Relaxed structures from a DFT study of the etch step CH3Cl(g) → CH3 (on 1 O) + Cl (on 1 Al) (CH3Cl breaking its C-Cl bond) on bare α-Al2O3(0001)

They can include metastable forms and reference structures, such as a clean host or a free molecule. Learned potentials proposed many of the starting structures, and made any amorphous part.

A slab (Al56CClH3O84), relaxed in r2SCAN+rVV10 with the first 35 atoms held:
145
Lattice="12.5758 0 0 -6.2879 10.891 0 0 0 22.5" pbc="T T F"
Al 0.001 0 6
Al 8.085 1.556 6
Al 3.594 3.112 6
Al -0.897 4.668 6
Al 7.187 6.224 6
Al 2.696 7.78 6
Al -1.796 9.335 6
O 11.002 0.59 6.137
O 1.299 1.069 6.137
O 3.871 1.453 6.137
O 6.511 2.146 6.137
O 9.383 2.625 6.137
O -0.621 3.009 6.137
O 2.019 3.702 6.137
O 4.892 4.181 6.137
O 7.464 4.565 6.137
O -2.472 5.258 6.137
O 0.401 5.737 6.137
O 2.972 6.121 6.137
O 5.612 6.814 6.137
O -4.091 7.293 6.137
O -1.519 7.677 6.137
O 1.121 8.369 6.137
O 3.994 8.848 6.137
O 6.565 9.233 6.137
O -3.37 9.925 6.137
O -0.498 10.404 6.137
O 2.074 10.789 6.137
Al 5.391 1.038 7.002
Al 0.899 2.594 7.002
Al 8.984 4.149 7.002
Al 4.492 5.705 7.002
Al 0.001 7.261 7.002
Al -4.491 8.817 7.002
Al 3.594 10.373 7.002
Al 2.694 0.52 7.283
Al 10.782 2.075 7.284
Al 6.289 3.631 7.283
Al 1.796 5.186 7.284
Al -2.694 6.741 7.284
Al 5.39 8.299 7.284
Al 0.9 9.853 7.283
O 4.278 0.059 8.284
O 6.791 0.562 8.284
O 9.594 0.933 8.281
O -0.215 1.618 8.278
O 2.304 2.115 8.279
O 5.102 2.49 8.282
O 7.867 3.172 8.285
O 10.379 3.674 8.277
O 0.612 4.047 8.278
O 3.382 4.734 8.276
O 5.894 5.228 8.281
O 8.693 5.602 8.282
O -1.113 6.286 8.282
O 1.403 6.786 8.282
O 4.205 7.158 8.282
O 6.972 7.84 8.283
O -3.089 8.339 8.283
O -0.287 8.716 8.285
O 2.481 9.397 8.281
O 4.998 9.895 8.283
O -4.777 10.263 8.278
Al 0.006 0.005 9.175
Al 8.089 1.554 9.179
Al 3.589 3.118 9.172
Al -0.898 4.663 9.175
Al 7.185 6.222 9.178
Al 2.697 7.78 9.178
Al -1.797 9.332 9.18
Al 5.389 1.039 9.569
Al 0.898 2.595 9.605
Al 8.983 4.149 9.582
Al 4.491 5.706 9.581
Al 0.002 7.258 9.583
Al -4.492 8.815 9.576
Al 3.599 10.374 9.582
O 8.377 0.104 10.477
O 11.177 0.476 10.477
O 1.115 0.957 10.455
O 3.89 1.655 10.482
O 6.673 2.027 10.49
O 9.197 2.533 10.481
O -0.624 3.226 10.457
O 2.208 3.598 10.455
O 4.708 4.092 10.48
O 7.474 4.771 10.48
O -2.304 5.145 10.48
O 0.216 5.644 10.479
O 2.985 6.325 10.483
O 5.783 6.698 10.479
O 8.3 7.203 10.484
O -1.506 7.886 10.48
O 1.294 8.256 10.48
O 3.81 8.756 10.479
O 6.587 9.433 10.491
O -3.204 9.809 10.487
O -0.686 10.323 10.493
Al 2.679 0.533 11.466
Al 10.8 2.08 11.476
Al 6.283 3.634 11.48
Al 1.789 5.169 11.48
Al -2.69 6.736 11.478
Al 5.389 8.302 11.478
Al 0.907 9.851 11.479
Al 0.005 0.022 11.759
Al 8.097 1.557 11.761
Al 3.573 3.115 11.75
Al -0.887 4.654 11.756
Al 7.184 6.221 11.76
Al 2.694 7.774 11.759
Al -1.799 9.335 11.766
O 6.976 0.444 12.619
Al 5.397 1.038 12.635
O 9.615 1.142 12.624
O -0.381 1.547 12.603
O 2.443 2.012 12.587
O 5.098 2.7 12.623
O 7.683 3.08 12.623
O -2.015 3.559 12.629
O 0.625 4.23 12.612
O 3.189 4.632 12.634
O 6.065 5.114 12.625
O 8.705 5.808 12.624
O -1.296 6.184 12.621
O 1.575 6.665 12.624
O 4.215 7.367 12.624
O 6.78 7.743 12.623
O -2.916 8.224 12.624
O -0.276 8.918 12.623
O 2.301 9.301 12.623
O 5.176 9.791 12.622
O -4.767 10.485 12.642
O -2.206 10.865 12.629
Al 8.984 4.148 12.743
Al 4.488 5.705 12.733
Al 0 7.257 12.745
Al -4.497 8.816 12.686
Al 3.599 10.373 12.75
Al 0.897 2.598 13.022
H 2.555 0.651 14.686
H 3.464 2.092 15.236
Cl 1.128 2.412 15.387
C 2.645 1.414 15.453
H 2.684 1.017 16.462

A slab (Al56CClH3O84), relaxed in r2SCAN+rVV10 with the first 35 atoms held:
145
Lattice="12.5758 0 0 -6.2879 10.891 0 0 0 22.5" pbc="T T F"
Al 0.001 0 6
Al 8.085 1.556 6
Al 3.594 3.112 6
Al -0.897 4.668 6
Al 7.187 6.224 6
Al 2.696 7.78 6
Al -1.796 9.335 6
O 11.002 0.59 6.137
O 1.299 1.069 6.137
O 3.871 1.453 6.137
O 6.511 2.146 6.137
O 9.383 2.625 6.137
O -0.621 3.009 6.137
O 2.019 3.702 6.137
O 4.892 4.181 6.137
O 7.464 4.565 6.137
O -2.472 5.258 6.137
O 0.401 5.737 6.137
O 2.972 6.121 6.137
O 5.612 6.814 6.137
O -4.091 7.293 6.137
O -1.519 7.677 6.137
O 1.121 8.369 6.137
O 3.994 8.848 6.137
O 6.565 9.233 6.137
O -3.37 9.925 6.137
O -0.498 10.404 6.137
O 2.074 10.789 6.137
Al 5.391 1.038 7.002
Al 0.899 2.594 7.002
Al 8.984 4.149 7.002
Al 4.492 5.705 7.002
Al 0.001 7.261 7.002
Al -4.491 8.817 7.002
Al 3.594 10.373 7.002
Al 2.695 0.521 7.284
Al 10.782 2.075 7.284
Al 6.288 3.631 7.284
Al 1.797 5.185 7.284
Al -2.694 6.741 7.284
Al 5.39 8.298 7.283
Al 0.899 9.854 7.283
O 4.277 0.059 8.284
O 6.792 0.561 8.283
O 9.594 0.933 8.282
O -0.216 1.618 8.278
O 2.302 2.115 8.279
O 5.101 2.489 8.282
O 7.868 3.174 8.283
O 10.38 3.675 8.277
O 0.611 4.047 8.278
O 3.382 4.733 8.277
O 5.894 5.228 8.28
O 8.693 5.604 8.283
O -1.113 6.286 8.281
O 1.403 6.786 8.281
O 4.205 7.159 8.282
O 6.972 7.84 8.282
O -3.088 8.34 8.284
O -0.286 8.714 8.282
O 2.482 9.397 8.282
O 4.999 9.896 8.284
O -4.778 10.263 8.278
Al 0.007 0.005 9.175
Al 8.086 1.557 9.178
Al 3.589 3.116 9.175
Al -0.898 4.663 9.174
Al 7.183 6.222 9.178
Al 2.696 7.779 9.177
Al -1.794 9.332 9.18
Al 5.388 1.039 9.578
Al 0.898 2.595 9.604
Al 8.984 4.15 9.582
Al 4.49 5.704 9.582
Al 0.002 7.258 9.581
Al -4.491 8.816 9.571
Al 3.598 10.374 9.579
O 8.379 0.103 10.481
O 11.176 0.475 10.481
O 1.113 0.959 10.456
O 3.882 1.656 10.481
O 6.68 2.03 10.482
O 9.199 2.534 10.481
O -0.623 3.224 10.46
O 2.206 3.596 10.46
O 4.708 4.09 10.48
O 7.474 4.773 10.479
O -2.303 5.145 10.479
O 0.216 5.645 10.476
O 2.985 6.327 10.481
O 5.784 6.697 10.478
O 8.3 7.209 10.489
O -1.503 7.885 10.478
O 1.294 8.255 10.479
O 3.811 8.759 10.483
O 6.588 9.43 10.49
O -3.206 9.807 10.491
O -0.686 10.317 10.486
Al 2.681 0.535 11.472
Al 10.799 2.081 11.48
Al 6.282 3.63 11.477
Al 1.791 5.171 11.476
Al -2.687 6.736 11.478
Al 5.389 8.298 11.48
Al 0.902 9.853 11.478
Al 0.007 0.022 11.756
Al 8.093 1.559 11.759
Al 3.573 3.109 11.756
Al -0.887 4.656 11.754
Al 7.183 6.217 11.762
Al 2.693 7.774 11.759
Al -1.795 9.338 11.764
O 6.972 0.448 12.621
O 9.614 1.145 12.622
O -0.375 1.543 12.611
O 2.444 2.007 12.606
O 5.102 2.698 12.62
O 7.683 3.081 12.622
O -2.013 3.56 12.63
O 0.625 4.239 12.609
O 3.188 4.632 12.63
O 6.063 5.111 12.625
O 8.706 5.806 12.622
O -1.294 6.184 12.62
O 1.575 6.666 12.623
O 4.214 7.364 12.625
O 6.779 7.74 12.622
O -2.909 8.222 12.622
Al -4.491 8.808 12.634
O -0.274 8.92 12.624
O 2.297 9.301 12.621
O 5.177 9.791 12.624
O -4.767 10.476 12.628
O -2.202 10.865 12.632
Al 5.394 1.039 12.711
Al 8.986 4.147 12.745
Al 4.487 5.702 12.742
Al 0 7.258 12.742
Al 3.596 10.373 12.717
Al 0.896 2.61 13.015
H 2.365 0.706 14.835
H 0.686 0.222 15.225
Cl 1.004 2.562 15.38
C 1.533 0.832 15.523
H 1.807 0.691 16.563
